Relaxed surfaces of AgPSe (Pnma)

Miller indices refer to the conventional cell with roughly a = 12.5 Å, b = 3.7 Å, c = 6.1 Å. A slab's termination, or an adsorbate's site, needn't be the most stable one. Unless it was free, the lattice is the bulk crystal's, which may come from another functional.

A (100) slab (4 Ag, 4 P and 4 Se atoms), relaxed in r2SCAN+rVV10:
12
Lattice="3.6147 0 0 0 5.9986 0 0 0 24.6005" pbc="T T F"
Se 0.904 1.542 7.107
Ag 2.711 3.347 7.866
P 0.904 0.779 9.198
P 2.711 5.336 9.184
Ag 0.904 2.528 10.839
Se 2.711 4.469 11.248
Se 0.904 1.47 13.352
Ag 2.711 5.527 13.761
P 0.904 2.336 15.416
P 2.711 3.778 15.403
Ag 0.904 0.348 16.734
Se 2.711 4.542 17.494

A (011) slab (16 Ag, 16 P and 16 Se atoms), relaxed in r2SCAN+rVV10:
48
Lattice="7.0035 0 0 0 12.3717 0 0 0 24.6382" pbc="T T F"
Se 2.781 1.81 7.317
Se 6.283 4.376 7.317
Se 2.441 8.015 7.259
Se 5.942 10.543 7.259
P 5.282 6.383 7.476
P 1.781 12.175 7.476
Ag 5.352 2.012 7.929
Ag 1.85 4.174 7.929
Ag 6.838 8.191 8.074
Ag 3.336 10.366 8.074
P 6.733 0.019 8.225
P 3.232 6.167 8.225
Ag 3.359 1.727 10.046
Ag 6.86 4.459 10.046
P 3.446 6.313 10.478
P 6.948 12.244 10.478
Se 0.788 1.961 10.717
Se 4.289 4.225 10.717
Se 0.49 8.157 10.655
Se 3.991 10.401 10.655
P 4.793 0.06 11.18
P 1.292 6.125 11.18
Ag 4.899 8.01 11.362
Ag 1.397 10.548 11.362
Ag 1.416 1.824 13.276
Ag 4.917 4.362 13.276
P 1.522 6.246 13.459
P 5.023 12.311 13.459
Se 5.527 8.147 13.921
Se 2.026 10.411 13.921
Se 5.825 1.971 13.983
Se 2.324 4.215 13.983
P 2.868 0.127 14.16
P 6.37 6.059 14.16
Ag 2.956 7.913 14.592
Ag 6.458 10.645 14.592
P 6.585 6.205 16.413
P 3.083 12.353 16.413
Ag 6.481 2.005 16.564
Ag 2.979 4.181 16.564
Ag 0.963 8.198 16.709
Ag 4.464 10.359 16.709
P 1.032 0.197 17.162
P 4.534 5.989 17.162
Se 3.534 7.996 17.321
Se 0.032 10.562 17.321
Se 3.874 1.829 17.379
Se 0.373 4.357 17.379

A (010) slab (12 Ag, 12 P and 12 Se atoms), relaxed in r2SCAN+rVV10:
36
Lattice="5.9986 0 0 0 12.3717 0 0 0 23.4367" pbc="T T F"
Se 1.925 4.324 7.094
Se 1.075 10.51 7.094
P 0.734 6.143 7.392
P 2.265 12.328 7.392
Ag 1.026 1.997 7.826
Ag 1.973 8.183 7.826
Se 4.575 1.875 8.726
Se 4.423 8.061 8.726
P 5.291 5.981 9.028
P 3.706 12.167 9.028
Ag 3.564 4.316 9.277
Ag 5.434 10.502 9.277
Ag 0.458 1.611 10.701
Ag 2.542 7.797 10.701
P 2.312 0.032 10.805
P 0.687 6.218 10.805
Se 1.54 4.141 10.905
Se 1.459 10.327 10.905
Se 4.54 2.045 12.532
Se 4.458 8.231 12.532
P 5.311 6.154 12.632
P 3.687 12.34 12.632
Ag 3.457 4.575 12.736
Ag 5.541 10.76 12.736
Ag 0.565 1.869 14.159
Ag 2.434 8.055 14.159
P 2.292 0.205 14.409
P 0.707 6.39 14.409
Se 1.576 4.311 14.711
Se 1.423 10.496 14.711
Ag 4.026 4.189 15.61
Ag 4.972 10.375 15.61
P 3.733 0.043 16.045
P 5.264 6.229 16.045
Se 4.924 1.861 16.343
Se 4.074 8.047 16.343
